Relaxed structures: I4/mcm W5Si3(101) on Pm-3m PrHg(111)

2 cells of W5Si3(101) on 4 of PrHg(111), with [010] along [1-21]; the film is strained by +0.3% and −2.4% in the plane and +1.1% along its normal. The learned potential PET-MAD placed the film on the substrate, for up to three pairs of terminations. DFT then relaxed up to 6 Å on each side of the interface, with the rest of the substrate held and the rest of the film rigid, and the same atoms of each slab alone.

The interface (24 Hg, 24 Pr, 36 Si and 60 W atoms), relaxed in r2SCAN+rVV10:
144
Lattice="0 9.3696 0 -10.8191 0 0 0 0 40.32" pbc="T T F"
Hg -5.416 3.113 7.36
Hg -0.007 3.113 7.36
Hg -8.121 7.798 7.36
Hg -2.712 7.798 7.36
Pr -8.121 1.552 8.244
Pr -2.711 1.552 8.244
Pr -5.416 6.237 8.244
Pr -0.006 6.237 8.244
Hg -8.121 4.677 9.309
Hg -2.711 4.677 9.309
Hg -5.416 9.361 9.309
Hg -0.006 9.361 9.309
Pr -5.415 3.119 10.559
Pr -0.006 3.119 10.559
Pr -8.12 7.804 10.559
Pr -2.711 7.804 10.559
Hg -8.117 1.562 11.617
Hg -2.707 1.562 11.617
Hg -5.412 6.247 11.617
Hg -0.002 6.247 11.617
Pr -5.41 0 12.811
Pr 0 0 12.811
Pr -8.114 4.685 12.811
Pr -2.705 4.685 12.811
Hg -5.41 3.123 13.915
Hg 0 3.123 13.915
Hg -8.114 7.808 13.915
Hg -2.705 7.808 13.915
Pr -5.497 6.362 14.923
Pr -2.735 1.41 15.046
Pr -8.071 1.389 15.33
Pr -10.571 6.23 15.253
Hg -2.37 4.416 15.902
Hg -8.037 4.582 15.989
Hg -5.359 0.039 16.146
Hg -0.121 9.327 16.145
Pr -2.705 7.309 16.762
Pr -5.16 3.574 17.101
Pr -0.127 2.854 17.372
Pr -7.573 7.334 17.933
Hg -10.543 7.3 18.449
Hg -9.062 0.796 18.561
Hg -4.744 6.315 18.732
Hg -3.02 2.527 18.855
Pr -6.021 0.619 19.202
Pr -7.997 4.101 19.181
Pr -2.335 9.02 19.246
Pr -1.509 5.076 19.451
W -5.135 4.425 20.771
W -10.533 9.173 20.854
W -6.267 6.898 21.137
W -0.921 2.203 21.15
Si -10.007 4.014 21.214
Si -8.082 8.621 21.189
Si -6.468 2.444 21.32
W -9.378 6.485 21.335
Si -4.482 8.672 21.304
W -3.954 1.765 21.401
Si -1.04 7.14 21.373
W -8.854 1.675 21.57
W -3.433 6.399 21.637
Si -2.93 3.959 21.857
W -7.612 4.514 22.254
W -2.171 9.201 22.34
W -6.356 0.3 22.8
W -0.887 5.019 22.883
Si -0.017 0.852 23.205
Si -5.499 5.544 23.219
W -7.504 7.157 23.44
W -2.019 2.379 23.547
W -5.058 3.123 23.537
Si -7.498 2.4 23.603
W -10.455 7.799 23.558
Si -2.075 7.096 23.656
W -9.982 3.124 23.754
W -4.581 7.797 23.779
Si -9.463 5.534 23.918
Si -4.098 0.844 23.956
W -8.714 0.304 24.401
W -3.321 4.993 24.393
W -7.406 4.516 25.06
W -1.997 9.198 25.112
Si -1.189 3.984 25.408
Si -6.599 8.665 25.393
W -6.138 1.698 25.715
W -0.729 6.384 25.734
Si -8.606 2.401 25.82
W -3.178 2.403 25.793
W -8.582 7.087 25.768
Si -3.203 7.081 25.836
W -5.692 6.39 25.934
W -0.27 1.705 25.952
Si -5.183 3.977 26.191
Si -10.592 8.662 26.191
W -9.819 4.499 26.591
W -4.409 9.184 26.591
W -8.502 0.307 27.264
W -3.093 4.991 27.264
Si -2.318 0.83 27.666
Si -7.728 5.514 27.666
W -7.252 3.1 27.915
W -1.843 7.785 27.915
Si -9.733 2.408 28.013
W -4.319 2.395 28.044
W -9.728 7.08 28.044
Si -4.324 7.093 28.013
W -1.39 3.106 28.141
W -6.799 7.791 28.141
Si -6.319 0.825 28.417
Si -0.909 5.51 28.417
W -0.114 0.296 28.807
W -5.524 4.981 28.807
W -9.643 4.507 29.446
W -4.233 9.192 29.446
Si -3.43 3.979 29.858
Si -8.84 8.664 29.858
W -8.36 1.693 30.052
W -2.951 6.378 30.052
Si -0.063 2.413 30.19
Si -5.472 7.098 30.19
W -5.432 2.381 30.292
W -0.022 7.066 30.292
W -2.492 1.712 30.382
W -7.902 6.396 30.382
Si -7.397 3.991 30.466
Si -1.988 8.675 30.466
W -1.239 4.499 31.044
W -6.649 9.184 31.044
W -10.718 0.38 31.665
W -5.308 5.065 31.665
W -9.44 3.104 32.069
W -4.03 7.789 32.069
Si -4.717 0.833 32.345
Si -10.127 5.518 32.345
W -3.539 3.037 32.364
W -8.948 7.721 32.364
W -6.655 2.616 32.483
W -1.246 7.301 32.483
Si -8.417 0.83 32.683
Si -1.045 2.521 32.705
Si -3.007 5.515 32.683
Si -6.454 7.206 32.705
W -2.274 0.322 32.847
W -7.683 5.007 32.847

The strained slab of I4/mcm W5Si3(101) alone (36 Si and 60 W atoms), relaxed in r2SCAN+rVV10:
96
Lattice="0 9.3696 0 -10.8191 0 0 0 0 25.6" pbc="T T F"
W -5.082 4.324 6.893
W -10.492 9.009 6.893
Si -6.379 2.193 6.974
Si -9.841 3.893 7.01
Si -2.588 3.875 6.987
Si -0.969 6.878 6.975
Si -7.998 8.56 6.987
Si -4.431 8.578 7.01
W -0.78 2.097 7.129
W -6.19 6.782 7.129
W -3.86 1.726 7.341
W -9.269 6.41 7.341
W -8.777 1.574 7.568
W -3.368 6.259 7.568
W -7.533 4.329 8.007
W -2.124 9.014 8.007
W -6.277 0.187 8.686
W -0.868 4.871 8.686
Si -0.034 0.736 9.164
Si -5.444 5.42 9.164
W -2.025 2.358 9.32
W -7.434 7.043 9.32
W -4.991 3.005 9.379
W -10.401 7.69 9.379
Si -7.404 2.279 9.488
Si -1.995 6.964 9.488
W -9.9 3.008 9.621
W -4.49 7.693 9.621
Si -4.006 0.73 9.777
Si -9.415 5.415 9.777
W -8.65 0.156 10.284
W -3.241 4.84 10.284
W -7.351 4.402 10.89
W -1.941 9.087 10.89
Si -1.118 3.855 11.248
Si -6.528 8.54 11.248
W -6.074 1.568 11.584
W -3.126 2.276 11.634
W -0.664 6.253 11.584
W -8.536 6.961 11.634
Si -8.547 2.28 11.674
Si -3.138 6.965 11.674
W -0.23 1.588 11.791
W -5.639 6.273 11.791
Si -5.126 3.857 12.044
Si -10.536 8.541 12.044
W -9.762 4.379 12.444
W -4.353 9.064 12.444
W -8.446 0.186 13.117
W -3.036 4.871 13.117
Si -2.261 0.709 13.519
Si -7.671 5.394 13.519
W -7.196 2.98 13.768
W -1.786 7.665 13.768
Si -9.676 2.288 13.866
W -4.262 2.275 13.897
W -9.672 6.96 13.897
Si -4.267 6.973 13.866
W -1.333 2.986 13.995
W -6.743 7.67 13.995
Si -6.263 0.705 14.27
Si -0.853 5.39 14.27
W -0.057 0.176 14.66
W -5.467 4.861 14.66
W -9.586 4.387 15.3
W -4.176 9.072 15.3
Si -3.374 3.859 15.711
Si -8.783 8.544 15.711
W -8.303 1.572 15.905
W -2.894 6.257 15.905
Si -0.006 2.293 16.043
Si -5.416 6.977 16.043
W -5.375 2.26 16.145
W -10.785 6.945 16.145
W -2.435 1.591 16.235
W -7.845 6.276 16.235
Si -7.341 3.87 16.32
Si -1.931 8.555 16.32
W -1.183 4.379 16.897
W -6.592 9.063 16.897
W -10.661 0.26 17.518
W -5.251 4.945 17.518
W -9.383 2.984 17.922
W -3.973 7.669 17.922
Si -4.66 0.713 18.198
W -3.482 2.916 18.217
Si -10.07 5.397 18.198
W -8.892 7.601 18.217
W -6.598 2.496 18.336
W -1.189 7.181 18.336
Si -8.361 0.71 18.536
Si -2.951 5.394 18.536
Si -0.988 2.401 18.558
Si -6.398 7.086 18.558
W -2.217 0.202 18.7
W -7.627 4.886 18.7

The interface (24 Hg, 24 Pr, 36 Si and 60 W atoms), relaxed in r2SCAN+rVV10:
144
Lattice="0 9.3696 0 -10.8191 0 0 0 0 40.32" pbc="T T F"
Hg -5.416 3.113 7.216
Hg -0.007 3.113 7.216
Hg -8.121 7.798 7.216
Hg -2.712 7.798 7.216
Pr -8.121 1.552 8.1
Pr -2.711 1.552 8.1
Pr -5.416 6.237 8.1
Pr -0.006 6.237 8.1
Hg -8.121 4.677 9.164
Hg -2.711 4.677 9.164
Hg -5.416 9.361 9.164
Hg -0.006 9.361 9.164
Pr -5.415 3.119 10.415
Pr -0.006 3.119 10.415
Pr -8.12 7.804 10.415
Pr -2.711 7.804 10.415
Hg -8.117 1.562 11.473
Hg -2.707 1.562 11.473
Hg -5.412 6.247 11.473
Hg -0.002 6.247 11.473
Pr -5.41 0 12.667
Pr 0 0 12.667
Pr -8.114 4.685 12.667
Pr -2.705 4.685 12.667
Hg -5.41 3.123 13.771
Hg 0 3.123 13.771
Hg -8.114 7.808 13.771
Hg -2.705 7.808 13.771
Pr -8.103 1.503 14.745
Pr -2.631 1.418 14.983
Pr -0.103 6.374 14.954
Pr -5.283 6.331 15.083
Hg -8.168 4.688 15.722
Hg -2.721 4.623 15.8
Hg -5.362 0.028 15.898
Hg -10.721 9.367 16.011
Pr -5.331 3.197 17.023
Pr -0.139 3.222 17.158
Pr -7.797 7.617 17.332
Hg -8.53 1.65 17.717
Hg -10.552 6.529 18.038
Hg -2.771 1.903 18.253
Pr -3.026 8.267 18.423
Hg -5.148 6.025 18.475
Pr -7.97 4.573 18.895
Pr -6.235 0.521 19.03
Pr -2.109 4.962 19.054
Pr -10.674 9.364 19.346
Si -10.198 4.112 20.713
W -1.251 2.504 20.753
Si -6.379 2.781 20.847
W -6.348 7.095 20.762
Si -1.214 7.211 20.814
W -3.964 1.835 20.892
W -9.527 6.542 20.986
Si -4.593 8.837 21
W -8.852 1.92 21.094
Si -8.392 8.777 21.075
W -3.672 6.54 21.248
Si -3.317 4.107 21.525
W -7.786 4.628 21.903
W -2.289 9.27 21.865
Si -0.055 0.951 22.34
W -6.479 0.465 22.417
W -1.091 5.098 22.393
Si -5.649 5.628 22.699
W -10.642 7.916 23.039
W -2.139 2.456 23.138
W -7.646 7.248 23.055
Si -7.66 2.496 23.174
W -5.226 3.187 23.152
Si -2.24 7.184 23.203
W -10.176 3.181 23.299
W -4.753 7.891 23.412
Si -4.213 0.934 23.473
Si -9.682 5.622 23.525
W -8.95 0.408 23.901
W -3.508 5.085 23.971
W -7.612 4.613 24.652
W -2.185 9.292 24.679
Si -1.372 4.088 24.983
Si -6.799 8.789 24.964
W -6.323 1.804 25.298
W -0.893 6.491 25.262
W -8.768 7.198 25.34
Si -8.807 2.488 25.381
W -3.36 2.493 25.367
Si -3.375 7.178 25.419
W -0.458 1.805 25.522
W -5.883 6.488 25.509
Si -10.763 8.764 25.723
Si -5.377 4.078 25.765
W -10.009 4.594 26.16
W -4.599 9.279 26.16
W -8.692 0.402 26.833
W -3.283 5.086 26.833
Si -2.508 0.925 27.235
Si -7.917 5.609 27.235
W -7.442 3.195 27.483
W -2.032 7.88 27.483
Si -9.912 2.499 27.606
W -4.505 2.496 27.604
W -9.914 7.181 27.604
Si -4.503 7.184 27.606
W -1.563 3.193 27.723
W -6.973 7.878 27.723
Si -6.49 0.926 27.95
Si -1.081 5.611 27.95
W -0.305 0.396 28.358
W -5.715 5.081 28.358
W -9.823 4.604 29.022
W -4.414 9.289 29.022
Si -3.623 4.083 29.425
Si -9.033 8.767 29.425
W -8.549 1.799 29.645
W -3.139 6.484 29.645
Si -0.226 2.497 29.788
Si -5.635 7.182 29.788
W -5.642 2.479 29.855
W -0.232 7.164 29.855
W -2.678 1.833 29.957
W -8.088 6.518 29.957
Si -7.614 4.086 30.102
Si -2.205 8.771 30.102
W -1.398 4.617 30.557
W -6.808 9.302 30.557
W -0.081 0.385 31.199
W -5.491 5.07 31.199
W -9.671 3.3 31.708
W -4.262 7.985 31.708
Si -4.748 1.08 31.851
Si -10.158 5.765 31.851
W -3.608 3.29 31.989
W -9.018 7.974 31.989
W -6.876 2.53 32.09
W -1.467 7.215 32.09
Si -1.203 2.41 32.221
Si -6.612 7.095 32.221
W -2.456 0.296 32.497
W -7.865 4.98 32.497
Si -8.903 1.078 32.604
Si -3.494 5.763 32.604
W -6.713 0.009 33.048
W -1.303 4.694 33.048

The strained slab of I4/mcm W5Si3(101) alone (36 Si and 60 W atoms), relaxed in r2SCAN+rVV10:
96
Lattice="0 9.3696 0 -10.8191 0 0 0 0 25.6" pbc="T T F"
Si -10.032 4.166 6.556
Si -4.623 8.851 6.556
Si -6.43 2.639 6.772
Si -1.02 7.323 6.772
W -1.171 2.616 6.881
W -6.58 7.301 6.881
W -4.05 1.848 7.08
Si -3.278 4.213 7.143
W -9.46 6.533 7.08
Si -8.687 8.898 7.143
W -8.916 2.017 7.229
W -3.507 6.702 7.229
W -7.794 4.607 7.81
W -2.384 9.292 7.81
W -6.506 0.396 8.196
W -1.096 5.08 8.196
Si -0.094 0.892 8.257
Si -5.504 5.577 8.258
W -2.164 2.52 9.086
W -5.184 3.26 9.073
W -7.573 7.205 9.086
W -10.593 7.945 9.073
Si -7.568 2.513 9.163
Si -2.158 7.198 9.163
W -10.137 3.181 9.261
W -4.727 7.866 9.261
Si -4.274 0.928 9.495
Si -9.684 5.613 9.495
W -8.893 0.422 9.858
W -3.483 5.107 9.858
W -7.595 4.635 10.591
W -2.185 9.32 10.591
Si -1.371 4.109 10.932
Si -6.781 8.794 10.932
W -6.29 1.805 11.222
W -0.88 6.49 11.222
Si -8.776 2.505 11.335
W -3.353 2.522 11.323
W -8.763 7.207 11.323
Si -3.367 7.189 11.335
W -0.444 1.829 11.45
W -5.853 6.514 11.45
Si -5.361 4.101 11.704
Si -10.77 8.786 11.704
W -9.988 4.609 12.105
W -4.579 9.294 12.105
W -8.671 0.416 12.777
W -3.262 5.101 12.777
Si -2.487 0.94 13.179
Si -7.897 5.624 13.179
W -7.421 3.21 13.428
W -2.012 7.895 13.428
W -4.484 2.511 13.549
W -9.894 7.196 13.549
Si -9.892 2.514 13.55
Si -4.482 7.199 13.55
W -1.542 3.208 13.667
W -6.952 7.893 13.667
Si -6.47 0.941 13.894
Si -1.06 5.626 13.894
W -0.284 0.411 14.303
W -5.694 5.096 14.303
W -9.803 4.619 14.966
W -4.393 9.304 14.966
Si -3.603 4.098 15.369
Si -9.012 8.782 15.369
W -8.528 1.814 15.589
W -3.118 6.498 15.589
Si -0.205 2.512 15.732
Si -5.615 7.197 15.732
W -5.621 2.494 15.8
W -0.212 7.179 15.8
W -2.657 1.848 15.902
W -8.067 6.532 15.902
Si -7.594 4.101 16.046
Si -2.184 8.786 16.046
W -1.378 4.632 16.502
W -6.787 9.317 16.502
W -0.061 0.4 17.143
W -5.47 5.085 17.143
W -9.651 3.315 17.652
W -4.241 8 17.652
Si -4.728 1.095 17.795
Si -10.137 5.78 17.795
W -3.587 3.304 17.933
W -8.997 7.989 17.933
W -6.856 2.545 18.035
W -1.446 7.23 18.035
Si -1.182 2.425 18.166
Si -6.592 7.11 18.166
W -2.435 0.31 18.441
W -7.845 4.995 18.441
Si -8.883 1.093 18.549
Si -3.473 5.778 18.549
W -6.692 0.024 18.993
W -1.282 4.708 18.993

The interface (24 Hg, 24 Pr, 36 Si and 60 W atoms), relaxed in r2SCAN+rVV10:
144
Lattice="0 9.3696 0 -10.8191 0 0 0 0 40.32" pbc="T T F"
Pr -8.122 4.67 7.247
Pr -2.712 4.67 7.247
Pr -5.417 9.354 7.247
Pr -0.007 9.354 7.247
Hg -5.418 3.11 8.089
Hg -0.008 3.11 8.089
Hg -8.123 7.795 8.089
Hg -2.713 7.795 8.089
Pr -8.12 1.555 9.394
Pr -2.71 1.555 9.394
Pr -5.415 6.24 9.394
Pr -0.005 6.24 9.394
Hg -5.41 -0.001 10.469
Hg -0.001 -0.001 10.469
Hg -8.115 4.684 10.469
Hg -2.706 4.684 10.469
Pr -5.411 3.122 11.713
Pr -0.001 3.122 11.713
Pr -8.115 7.806 11.713
Pr -2.706 7.806 11.713
Hg -8.114 1.562 12.842
Hg -2.705 1.562 12.842
Hg -5.41 6.246 12.842
Hg 0 6.246 12.842
Pr -5.41 0 13.946
Pr 0 0 13.946
Pr -8.114 4.685 13.946
Pr -2.705 4.685 13.946
Hg -10.809 3.299 15.104
Hg -7.998 7.698 15.105
Hg -2.742 7.896 15.083
Hg -5.52 2.99 15.281
Pr -8.3 1.452 15.997
Pr -2.658 1.69 16.115
Pr -5.137 6.013 16.196
Pr -0.149 6.374 16.328
Hg -5.549 9.231 17.012
Hg -7.927 4.454 17.099
Hg -0.151 0.182 17.353
Hg -2.483 4.689 17.976
Pr -7.732 7.355 18.568
Pr -5.485 2.484 18.863
Hg -8.369 1.229 18.985
Hg -2.047 1.82 19.127
Pr -3.427 8.158 19.178
Hg -5.285 5.555 19.31
Hg -10.816 7.415 19.305
Pr -10.189 3.902 19.413
W -2.798 4.088 20.945
Si -7.484 4.622 21.192
W -8.145 8.887 21.22
Si -5.657 9.356 21.297
Si -9.541 1.578 21.435
W -3.814 1.673 21.431
Si -3.968 6.256 21.504
W -9.257 6.379 21.498
Si -1.984 9.331 21.456
W -1.534 6.893 21.628
W -7.013 2.102 21.665
W -6.414 6.96 21.809
W -1.042 2.289 21.922
Si -0.541 4.706 22.021
W -5.182 4.13 22.315
W -10.558 8.832 22.487
W -9.287 3.641 23.031
W -3.938 8.347 23.007
Si -3.132 3.092 23.491
Si -8.451 7.777 23.52
W -5.122 1.461 23.66
W -2.638 5.494 23.731
W -8.057 0.846 23.783
W -10.449 6.236 23.772
Si -5.068 6.211 23.794
Si -10.468 1.546 23.856
W -2.164 0.833 23.997
W -7.539 5.494 23.951
Si -7.052 3.104 24.155
Si -1.677 7.79 24.154
W -0.897 3.644 24.609
W -6.28 8.331 24.615
W -4.993 4.11 25.254
W -10.402 8.794 25.303
Si -9.591 4.652 25.609
Si -4.181 9.335 25.607
W -9.134 2.26 25.945
W -3.717 6.927 25.91
W -6.174 1.539 25.992
Si -0.782 1.546 26.042
Si -6.186 6.226 26.023
W -0.775 6.232 26.007
W -3.272 2.236 26.137
W -8.67 6.917 26.154
Si -2.771 4.653 26.402
Si -8.181 9.337 26.402
W -7.408 4.13 26.802
W -1.998 8.815 26.802
W -0.681 3.638 27.475
W -6.091 8.323 27.475
Si -5.316 3.115 27.877
Si -10.726 7.8 27.877
W -10.251 0.844 28.126
W -4.841 5.529 28.126
Si -1.912 1.537 28.224
Si -7.322 6.221 28.224
W -7.317 1.549 28.255
W -1.907 6.234 28.255
W -4.388 0.839 28.353
W -9.798 5.524 28.353
Si -9.317 3.119 28.628
Si -3.908 7.804 28.628
W -3.112 3.648 29.018
W -8.522 8.333 29.018
W -7.231 4.122 29.658
W -1.822 8.807 29.658
Si -1.019 4.65 30.069
Si -6.429 9.335 30.069
W -0.539 2.252 30.263
W -5.949 6.937 30.263
Si -3.061 1.532 30.401
Si -8.47 6.217 30.401
W -8.43 1.564 30.503
W -3.021 6.249 30.503
W -5.49 2.233 30.593
W -0.081 6.918 30.593
Si -4.986 4.639 30.678
Si -10.396 9.324 30.678
W -9.647 4.131 31.255
W -4.237 8.815 31.255
W -2.897 3.564 31.877
W -8.306 8.249 31.877
W -1.619 0.841 32.28
W -7.028 5.525 32.28
W -6.537 0.908 32.575
Si -7.715 3.112 32.556
W -1.128 5.593 32.575
Si -2.306 7.797 32.556
W -9.653 1.328 32.694
W -4.244 6.013 32.694
Si -4.043 1.423 32.916
Si -0.596 3.115 32.894
Si -9.453 6.108 32.916
Si -6.006 7.8 32.894
W -5.272 3.623 33.058
W -10.682 8.308 33.058

The slab of Pm-3m PrHg(111) alone (24 Hg and 24 Pr atoms), relaxed in r2SCAN+rVV10:
48
Lattice="0 9.3696 0 -10.8191 0 0 0 0 25.6" pbc="T T F"
Pr -8.122 4.67 6.723
Pr -2.712 4.67 6.723
Pr -5.417 9.354 6.723
Pr -0.007 9.354 6.723
Hg -5.418 3.11 7.565
Hg -0.008 3.11 7.565
Hg -8.123 7.795 7.565
Hg -2.713 7.795 7.565
Pr -8.12 1.555 8.87
Pr -2.71 1.555 8.87
Pr -5.415 6.24 8.87
Pr -0.005 6.24 8.87
Hg -5.41 -0.001 9.945
Hg -0.001 -0.001 9.945
Hg -8.115 4.684 9.945
Hg -2.706 4.684 9.945
Pr -5.411 3.122 11.189
Pr -0.001 3.122 11.189
Pr -8.115 7.806 11.189
Pr -2.706 7.806 11.189
Hg -8.114 1.562 12.318
Hg -2.705 1.562 12.318
Hg -5.41 6.246 12.318
Hg 0 6.246 12.318
Pr -5.41 0 13.422
Pr 0 0 13.422
Pr -8.114 4.685 13.422
Pr -2.705 4.685 13.422
Hg -10.817 3.125 14.581
Hg -5.407 3.125 14.582
Hg -8.112 7.81 14.581
Hg -2.703 7.81 14.581
Pr -8.111 1.571 15.559
Pr -2.701 1.571 15.559
Pr -10.816 6.256 15.559
Pr -5.406 6.256 15.559
Hg -10.814 0.02 16.813
Hg -5.405 0.02 16.813
Hg -8.109 4.705 16.813
Hg -2.7 4.705 16.813
Pr -10.814 3.142 17.824
Pr -5.405 3.142 17.824
Pr -8.11 7.827 17.824
Pr -2.7 7.827 17.824
Hg -8.109 1.576 18.654
Hg -2.7 1.576 18.654
Hg -10.814 6.261 18.654
Hg -5.404 6.261 18.654
